Relaxed structures: Fd-3m YRh2(110) on Cmcm VB(010)

2 cells of YRh2(110) on 9 of VB(010), with [1-12] along [100]; the film is strained by +2.6% and −0.8% in the plane and −0.7% along its normal. The learned potential PET-MAD placed the film on the substrate, for up to three pairs of terminations. DFT then relaxed up to 6 Å on each side of the interface, with the rest of the substrate held and the rest of the film rigid, and the same atoms of each slab alone.

The interface (54 B, 40 Rh, 54 V and 20 Y atoms), relaxed in r2SCAN+rVV10:
168
Lattice="0 9.0924 0 -8.8656 -3.0308 0 0 0 38.4" pbc="T T F"
V -6.65 0 7.535
V -3.695 0 7.535
V -0.74 0 7.535
V -6.65 3.031 7.535
V -3.695 3.031 7.535
V -0.74 3.031 7.535
V -6.65 6.062 7.535
V -3.695 6.062 7.535
V -0.74 6.062 7.535
B -8.127 -1.519 8.102
B -5.172 -1.519 8.102
B -8.127 1.512 8.102
B -5.172 1.512 8.102
B -2.217 1.512 8.102
B -8.127 4.543 8.102
B -5.172 4.543 8.102
B -2.217 4.543 8.102
B -2.217 7.574 8.102
B -6.65 -1.515 9.108
B -6.65 1.516 9.108
B -3.695 1.516 9.108
B -0.74 1.516 9.108
B -6.65 4.546 9.108
B -3.695 4.546 9.108
B -0.74 4.546 9.108
B -3.695 7.577 9.108
B -0.74 7.577 9.108
V -8.126 0 9.789
V -5.171 0 9.789
V -2.216 0 9.789
V -8.126 3.031 9.789
V -5.171 3.031 9.789
V -2.216 3.031 9.789
V -8.126 6.062 9.789
V -5.171 6.062 9.789
V -2.216 6.062 9.789
V -6.649 -1.515 11.428
V -6.649 1.516 11.428
V -3.694 1.516 11.428
V -0.739 1.516 11.428
V -6.649 4.547 11.428
V -3.694 4.547 11.428
V -0.739 4.547 11.428
V -3.694 7.577 11.428
V -0.739 7.577 11.428
B -8.127 0 12.094
B -5.172 0 12.094
B -2.216 0 12.094
B -8.127 3.031 12.094
B -5.172 3.031 12.094
B -2.216 3.031 12.094
B -8.127 6.062 12.094
B -5.172 6.062 12.094
B -2.216 6.062 12.094
B -6.649 0 13.1
B -3.694 0 13.1
B -0.739 0 13.1
B -6.649 3.031 13.1
B -3.694 3.031 13.1
B -0.739 3.031 13.1
B -6.649 6.062 13.1
B -3.694 6.062 13.1
B -0.739 6.062 13.1
V -8.127 -1.517 13.778
V -5.171 -1.515 13.775
V -8.129 1.516 13.777
V -5.176 1.514 13.768
V -2.214 1.517 13.774
V -8.129 4.545 13.774
V -5.168 4.548 13.768
V -2.214 4.545 13.777
V -2.216 7.578 13.778
V -6.658 -0.001 15.42
V -3.693 0.006 15.423
V -0.739 0 15.426
V -6.652 3.035 15.416
V -3.69 3.027 15.416
V -0.737 3.027 15.427
V -6.649 6.056 15.423
V -3.685 6.063 15.42
V -0.741 6.065 15.426
B -8.137 -1.52 16.117
B -5.171 -1.515 16.096
B -8.141 1.511 16.104
B -5.172 1.515 16.091
B -2.213 1.516 16.101
B -8.13 4.546 16.101
B -5.17 4.546 16.092
B -2.202 4.551 16.104
B -2.205 7.581 16.117
B -6.66 1.514 17.05
B -6.642 -1.528 17.061
B -3.708 1.516 17.073
B -0.722 1.521 17.131
B -6.635 4.546 17.073
B -3.683 4.547 17.05
B -0.739 4.546 17.116
B -3.7 7.59 17.061
B -0.755 7.571 17.131
V -8.125 3.033 17.737
V -2.218 3.029 17.737
V -8.103 0.013 17.818
V -5.22 0 17.757
V -2.212 0.021 17.768
V -5.171 3.03 17.765
V -8.13 6.041 17.768
V -2.24 6.049 17.818
V -5.123 6.062 17.757
Rh -6.867 -1.826 19.264
Rh -6.821 1.834 19.294
Rh -3.521 4.226 19.295
Rh -3.477 7.888 19.264
Rh -0.737 4.546 19.49
Y -0.986 1.638 20.201
Y -0.491 7.457 20.201
Y -4.324 1.483 20.475
Y -6.019 4.578 20.474
Rh -7.493 -0.002 20.898
Rh -2.849 6.063 20.897
Rh -5.171 -1.516 21.124
Rh -7.546 -2.438 21.772
Rh -2.796 -0.593 21.772
Rh -7.386 2.382 21.769
Rh -2.957 3.68 21.77
Rh -5.172 3.03 23.145
Rh -0.739 0 23.223
Rh -2.918 1.525 23.221
Y -0.223 2.987 23.156
Rh -7.425 4.536 23.221
Y -1.255 6.105 23.156
Y -5.727 0.078 23.262
Y -4.616 5.983 23.262
Rh -7.388 -2.274 24.486
Rh -2.955 -0.758 24.485
Rh -7.388 2.273 24.485
Rh -2.955 3.788 24.486
Rh -5.172 -1.517 25.801
Rh -7.387 -0.001 25.8
Y -4.599 1.515 25.8
Y -1.31 1.516 25.801
Y -5.743 4.546 25.801
Rh -0.739 4.544 25.801
Rh -2.954 6.06 25.8
Y -0.166 7.577 25.8
Rh -7.385 -2.276 27.169
Rh -2.956 -0.76 27.167
Rh -7.389 2.271 27.167
Rh -2.952 3.786 27.169
Y -5.759 -0.023 28.334
Y -0.144 3.051 28.335
Y -1.326 6.038 28.334
Y -4.577 6.082 28.335
Rh -0.739 -0.002 28.436
Rh -5.172 3.028 28.436
Rh -2.954 1.512 28.452
Rh -7.387 4.542 28.452
Rh -7.442 -2.317 29.824
Rh -2.896 -0.724 29.823
Rh -7.329 2.307 29.823
Rh -3.01 3.744 29.824
Rh -5.171 -1.519 30.791
Rh -7.388 -0.005 30.844
Rh -0.738 4.542 30.791
Rh -2.955 6.057 30.844
Y -4.664 1.393 30.902
Y -1.235 1.633 30.906
Y -5.668 4.664 30.906
Y -0.232 7.454 30.902

The strained slab of Fd-3m YRh2(110) alone (40 Rh and 20 Y atoms), relaxed in r2SCAN+rVV10:
60
Lattice="0 9.0924 0 -8.8656 -3.0308 0 0 0 25.6" pbc="T T F"
Rh -7.481 -2.401 7.03
Rh -2.864 -0.628 7.029
Rh -7.296 2.403 7.029
Rh -3.048 3.661 7.03
Y -4.659 1.44 7.969
Y -1.254 1.592 7.97
Y -5.687 4.623 7.97
Y -0.226 7.501 7.968
Rh -7.389 0.001 8.229
Rh -2.956 6.063 8.229
Rh -5.172 -1.514 8.299
Rh -0.74 4.547 8.299
Rh -7.4 -2.288 9.559
Rh -2.944 -0.74 9.558
Rh -7.377 2.29 9.558
Rh -2.967 3.774 9.559
Y -5.737 0.017 10.755
Rh -0.739 0.001 10.821
Rh -2.956 1.517 10.813
Rh -5.172 3.032 10.821
Y -0.174 3.016 10.755
Rh -7.388 4.547 10.813
Y -4.607 6.047 10.755
Y -1.304 6.079 10.755
Rh -7.388 -2.272 12.134
Rh -2.956 -0.756 12.133
Rh -7.389 2.275 12.133
Rh -2.955 3.789 12.134
Rh -5.173 -1.516 13.449
Rh -7.387 0 13.448
Y -4.599 1.516 13.448
Y -1.311 1.517 13.449
Y -5.744 4.548 13.449
Rh -0.74 4.546 13.449
Rh -2.954 6.062 13.448
Y -0.167 7.578 13.448
Rh -7.386 -2.274 14.816
Rh -2.957 -0.758 14.815
Rh -7.389 2.273 14.815
Rh -2.953 3.787 14.816
Y -5.759 -0.022 15.982
Y -0.145 3.052 15.983
Y -1.326 6.04 15.982
Y -4.578 6.083 15.983
Rh -0.74 -0.001 16.084
Rh -2.955 1.513 16.1
Rh -5.173 3.03 16.084
Rh -7.388 4.544 16.1
Rh -7.443 -2.316 17.472
Rh -2.897 -0.722 17.471
Rh -7.33 2.309 17.471
Rh -3.01 3.746 17.472
Rh -5.172 -1.518 18.439
Rh -0.739 4.544 18.439
Rh -7.388 -0.003 18.492
Y -4.665 1.394 18.55
Rh -2.955 6.058 18.492
Y -0.232 7.456 18.55
Y -1.236 1.635 18.554
Y -5.669 4.665 18.554

The interface (54 B, 40 Rh, 54 V and 20 Y atoms), relaxed in r2SCAN+rVV10:
168
Lattice="0 9.0924 0 -8.8656 -3.0308 0 0 0 38.4" pbc="T T F"
V -6.65 0 7.082
V -3.695 0 7.082
V -0.74 0 7.082
V -6.65 3.031 7.082
V -3.695 3.031 7.082
V -0.74 3.031 7.082
V -6.65 6.062 7.082
V -3.695 6.062 7.082
V -0.74 6.062 7.082
B -8.127 -1.519 7.649
B -5.172 -1.519 7.649
B -8.127 1.512 7.649
B -5.172 1.512 7.649
B -2.217 1.512 7.649
B -8.127 4.543 7.649
B -5.172 4.543 7.649
B -2.217 4.543 7.649
B -2.217 7.574 7.649
B -6.65 -1.515 8.654
B -6.65 1.516 8.654
B -3.695 1.516 8.654
B -0.74 1.516 8.654
B -6.65 4.546 8.654
B -3.695 4.546 8.654
B -0.74 4.546 8.654
B -3.695 7.577 8.654
B -0.74 7.577 8.654
V -8.126 0 9.336
V -5.171 0 9.336
V -2.216 0 9.336
V -8.126 3.031 9.336
V -5.171 3.031 9.336
V -2.216 3.031 9.336
V -8.126 6.062 9.336
V -5.171 6.062 9.336
V -2.216 6.062 9.336
V -6.649 -1.515 10.974
V -6.649 1.516 10.974
V -3.694 1.516 10.974
V -0.739 1.516 10.974
V -6.649 4.547 10.974
V -3.694 4.547 10.974
V -0.739 4.547 10.974
V -3.694 7.577 10.974
V -0.739 7.577 10.974
B -8.127 0 11.641
B -5.172 0 11.641
B -2.216 0 11.641
B -8.127 3.031 11.641
B -5.172 3.031 11.641
B -2.216 3.031 11.641
B -8.127 6.062 11.641
B -5.172 6.062 11.641
B -2.216 6.062 11.641
B -6.649 0 12.647
B -3.694 0 12.647
B -0.739 0 12.647
B -6.649 3.031 12.647
B -3.694 3.031 12.647
B -0.739 3.031 12.647
B -6.649 6.062 12.647
B -3.694 6.062 12.647
B -0.739 6.062 12.647
V -8.124 -1.512 13.322
V -5.17 -1.513 13.328
V -8.127 1.516 13.328
V -5.173 1.513 13.328
V -2.218 1.515 13.315
V -8.124 4.546 13.32
V -5.174 4.544 13.322
V -2.22 4.547 13.319
V -2.214 7.579 13.319
V -6.639 0.008 14.988
V -3.696 -0.004 14.975
V -0.727 -0.002 14.957
V -6.65 3.009 14.971
V -3.702 3.016 14.956
V -0.737 3.029 14.959
V -6.639 6.069 14.969
V -3.691 6.075 14.97
V -0.741 6.062 14.962
B -8.1 -1.508 15.641
B -2.224 1.5 15.626
B -8.114 4.536 15.63
B -5.181 4.533 15.639
B -2.214 4.534 15.639
B -5.163 -1.491 15.692
B -8.13 1.515 15.669
B -5.182 1.496 15.686
B -2.22 7.598 15.65
B -3.691 1.496 16.6
B -0.741 1.513 16.557
B -6.647 4.523 16.637
B -3.697 4.535 16.575
B -0.761 4.534 16.642
B -0.733 7.598 16.597
B -6.634 -1.491 16.688
B -6.65 1.509 16.705
B -3.678 7.596 16.671
V -8.151 -0.011 17.297
V -2.279 2.969 17.304
V -8.161 3.056 17.312
V -8.117 6.044 17.286
V -5.178 6.052 17.282
V -2.186 6.075 17.28
V -5.127 0.018 17.411
V -2.188 0.036 17.37
V -5.167 3.003 17.353
Rh -0.487 1.577 18.767
Rh -3.835 4.733 18.761
Rh -0.607 7.593 18.878
Rh -6.587 4.474 18.984
Y -7.031 1.475 19.62
Y -6.638 -1.815 19.705
Rh -2.706 0.931 19.729
Rh -4.622 2.538 19.751
Y -1.344 4.37 19.829
Y -3.37 7.303 19.779
Rh -4.832 0.329 21.116
Rh -4.802 4.862 21.122
Rh -0.138 6.572 21.137
Rh -0.423 1.81 21.184
Rh -6.999 -0.458 22.418
Y -1.979 -0.42 22.397
Y -3.034 2.703 22.357
Rh -0.22 4.173 22.405
Y -7.521 5.635 22.402
Rh -2.492 5.7 22.375
Rh -4.801 7.139 22.417
Y -6.334 2.624 22.463
Rh -4.742 0.347 23.732
Rh -0.328 1.886 23.75
Rh -4.682 4.875 23.711
Rh -0.33 6.384 23.794
Y -6.378 -1.923 25.031
Y -7.522 1.108 25.032
Rh -2.518 1.106 25.032
Rh -4.733 2.622 25.031
Rh -6.951 4.137 25.032
Y -1.945 4.138 25.031
Y -3.089 7.169 25.032
Rh -0.3 8.684 25.031
Rh -0.284 1.884 26.298
Rh -4.717 4.915 26.298
Rh -4.73 0.349 26.409
Rh -0.297 6.411 26.409
Y -1.947 -0.428 27.622
Y -6.38 2.603 27.622
Y -3.084 2.617 27.628
Y -7.517 5.648 27.628
Rh -6.952 -0.432 27.697
Rh -0.332 4.124 27.696
Rh -2.519 5.629 27.697
Rh -4.765 7.155 27.696
Rh -0.31 1.823 28.864
Rh -4.743 4.854 28.864
Rh -4.787 0.276 29.101
Rh -0.354 6.338 29.101
Rh -2.511 1.088 30.088
Rh -4.737 2.603 30.125
Rh -6.944 4.119 30.088
Rh -0.304 8.665 30.125
Y -7.527 1.135 30.254
Y -3.094 7.197 30.254
Y -6.524 -2.12 30.424
Y -2.092 3.942 30.424
Rh -0.154 2.053 31.362
Rh -4.587 5.084 31.362

The strained slab of Fd-3m YRh2(110) alone (40 Rh and 20 Y atoms), relaxed in r2SCAN+rVV10:
60
Lattice="0 9.0924 0 -8.8656 -3.0308 0 0 0 25.92" pbc="T T F"
Rh -0.13 2.07 6.607
Rh -4.563 5.101 6.606
Y -6.491 -2.095 7.582
Y -2.058 3.967 7.583
Y -7.496 1.148 7.759
Y -3.064 7.209 7.759
Rh -2.473 1.117 7.94
Rh -4.693 2.647 7.853
Rh -6.906 4.147 7.94
Rh -0.261 8.709 7.853
Rh -4.75 0.325 8.978
Rh -0.318 6.387 8.978
Rh -0.253 1.855 9.133
Rh -4.686 4.886 9.133
Rh -6.918 -0.415 10.347
Rh -0.284 4.141 10.321
Rh -2.485 5.646 10.347
Rh -4.717 7.172 10.321
Y -1.91 -0.419 10.351
Y -6.343 2.612 10.351
Y -3.055 2.622 10.357
Y -7.487 5.653 10.356
Rh -4.703 0.35 11.648
Rh -0.27 6.411 11.648
Rh -0.28 1.857 11.664
Rh -4.713 4.888 11.664
Y -6.346 -1.916 12.968
Y -7.49 1.115 12.969
Rh -2.486 1.113 12.969
Rh -4.701 2.629 12.968
Rh -6.919 4.144 12.969
Y -1.913 4.145 12.968
Y -3.058 7.177 12.969
Rh -0.268 8.691 12.968
Rh -0.253 1.891 14.235
Rh -4.685 4.922 14.235
Rh -4.698 0.356 14.346
Rh -0.265 6.418 14.346
Rh -6.92 -0.425 15.634
Y -1.916 -0.421 15.559
Y -6.348 2.61 15.559
Y -3.053 2.624 15.565
Rh -0.3 4.131 15.633
Rh -2.487 5.637 15.634
Y -7.485 5.655 15.565
Rh -4.733 7.162 15.633
Rh -0.278 1.83 16.801
Rh -4.711 4.861 16.801
Rh -4.755 0.283 17.038
Rh -0.322 6.345 17.038
Rh -2.48 1.095 18.025
Rh -6.912 4.126 18.025
Rh -4.706 2.611 18.062
Rh -0.273 8.672 18.062
Y -7.495 1.142 18.192
Y -3.062 7.204 18.192
Y -6.493 -2.112 18.362
Y -2.06 3.949 18.362
Rh -0.122 2.06 19.299
Rh -4.555 5.091 19.299

The interface (54 B, 40 Rh, 54 V and 20 Y atoms), relaxed in r2SCAN+rVV10:
168
Lattice="0 9.0924 0 -8.8656 -3.0308 0 0 0 38.4" pbc="T T F"
B -6.646 -0.002 7.428
B -3.691 -0.002 7.428
B -0.736 -0.002 7.428
B -6.646 3.028 7.428
B -3.691 3.028 7.428
B -0.736 3.029 7.428
B -6.646 6.059 7.428
B -3.691 6.059 7.428
B -0.736 6.059 7.428
V -8.125 -1.515 7.777
V -5.17 -1.515 7.777
V -8.125 1.515 7.777
V -5.17 1.515 7.777
V -2.214 1.515 7.777
V -8.125 4.546 7.777
V -5.17 4.546 7.777
V -2.214 4.546 7.777
V -2.214 7.577 7.777
V -6.649 -0.001 9.535
V -3.693 -0.001 9.535
V -0.738 -0.001 9.535
V -6.649 3.03 9.535
V -3.693 3.03 9.535
V -0.738 3.03 9.535
V -6.649 6.06 9.535
V -3.693 6.06 9.535
V -0.738 6.061 9.535
B -8.127 -1.517 10.157
B -5.171 -1.517 10.157
B -8.127 1.514 10.157
B -5.171 1.514 10.157
B -2.216 1.514 10.157
B -8.127 4.545 10.157
B -5.171 4.545 10.157
B -2.216 4.545 10.157
B -2.216 7.575 10.157
B -6.649 -1.516 11.186
B -6.649 1.515 11.186
B -3.694 1.515 11.186
B -0.739 1.515 11.186
B -6.649 4.546 11.186
B -3.694 4.546 11.186
B -0.739 4.546 11.186
B -3.694 7.577 11.186
B -0.739 7.577 11.186
V -8.127 0 11.86
V -5.171 0 11.86
V -2.216 0 11.86
V -8.127 3.031 11.86
V -5.171 3.031 11.86
V -2.216 3.031 11.86
V -8.127 6.062 11.86
V -5.171 6.062 11.86
V -2.216 6.062 11.86
V -6.644 -1.523 13.499
V -6.644 1.516 13.485
V -3.703 1.51 13.499
V -0.738 1.504 13.486
V -3.7 4.545 13.485
V -0.739 4.546 13.47
V -6.641 4.551 13.498
V -3.7 7.583 13.499
V -0.74 7.588 13.486
B -8.12 -0.014 14.137
B -2.224 3.009 14.146
B -8.12 3.052 14.145
B -2.224 6.074 14.137
B -5.173 -0.006 14.199
B -2.22 0.009 14.177
B -5.172 3.031 14.188
B -8.124 6.052 14.177
B -5.171 6.067 14.2
B -0.74 3.02 15.148
B -0.739 6.072 15.147
B -6.645 -0.006 15.206
B -3.696 0.002 15.219
B -0.739 0 15.21
B -6.648 3.037 15.203
B -3.696 3.024 15.203
B -6.648 6.059 15.219
B -3.699 6.067 15.207
V -8.124 1.511 15.741
V -2.22 4.551 15.743
V -8.137 -1.515 15.822
V -2.208 7.576 15.821
V -5.172 -1.516 15.937
V -5.177 1.513 15.892
V -2.214 1.517 15.883
V -8.131 4.543 15.883
V -5.168 4.548 15.892
V -0.749 3.104 17.421
V -0.729 5.988 17.418
V -3.687 0.026 17.548
V -0.74 -0.002 17.547
V -6.719 3.02 17.529
V -3.625 3.04 17.529
V -6.66 6.033 17.548
V -6.716 -0.008 17.558
V -3.631 6.068 17.559
B -8.138 1.519 17.852
B -2.206 4.543 17.857
B -8.084 -1.56 17.998
B -2.263 7.62 17.997
B -5.194 1.627 18.109
B -5.151 4.433 18.11
B -2.201 1.517 18.224
B -8.146 4.541 18.225
B -5.174 -1.517 18.375
Rh -0.513 2.097 19.503
Rh -0.977 6.985 19.502
Rh -5.263 0.32 19.62
Rh -5.09 5.738 19.622
Rh -5.176 3.03 19.823
Rh -2.915 1.523 20.287
Rh -7.439 4.531 20.288
Y -7.871 1.673 20.37
Y -2.486 4.382 20.376
Y -6.968 -1.654 20.595
Y -3.386 7.711 20.593
Rh -0.744 -0.006 20.977
Rh -5.144 0.948 22.026
Rh -0.855 2.373 22.006
Rh -5.217 5.099 22.026
Rh -0.641 6.707 22.006
Rh -5.179 -1.522 23.206
Rh -7.414 0.006 23.24
Y -6.84 2.99 23.22
Y -3.522 3.058 23.22
Rh -2.947 6.042 23.239
Y -2.39 0.002 23.324
Rh -0.747 4.539 23.335
Y -7.969 6.047 23.323
Rh -5.18 0.75 24.599
Rh -0.748 2.266 24.598
Rh -5.181 5.297 24.598
Rh -0.747 6.812 24.599
Y -6.824 -1.523 25.913
Rh -0.746 -0.008 25.913
Y -7.968 1.509 25.914
Rh -2.964 1.507 25.914
Rh -5.179 3.023 25.913
Rh -7.397 4.537 25.914
Y -2.391 4.539 25.913
Y -3.535 7.57 25.914
Rh -5.177 0.748 27.282
Rh -0.748 2.264 27.28
Rh -5.181 5.295 27.28
Rh -0.745 6.81 27.282
Y -2.37 0.013 28.448
Y -6.803 3.044 28.448
Y -3.551 3.001 28.447
Y -7.984 6.032 28.447
Rh -7.397 -0.009 28.549
Rh -2.964 6.052 28.549
Rh -5.179 -1.526 28.565
Rh -0.747 4.535 28.565
Rh -5.235 0.707 29.937
Rh -0.689 2.3 29.936
Rh -5.121 5.331 29.936
Rh -0.802 6.768 29.937
Rh -2.963 1.505 30.904
Rh -7.396 4.536 30.904
Y -6.89 -1.645 31.015
Rh -0.747 -0.012 30.957
Y -7.893 1.626 31.019
Rh -5.18 3.019 30.957
Y -2.457 4.417 31.015
Y -3.46 7.688 31.019
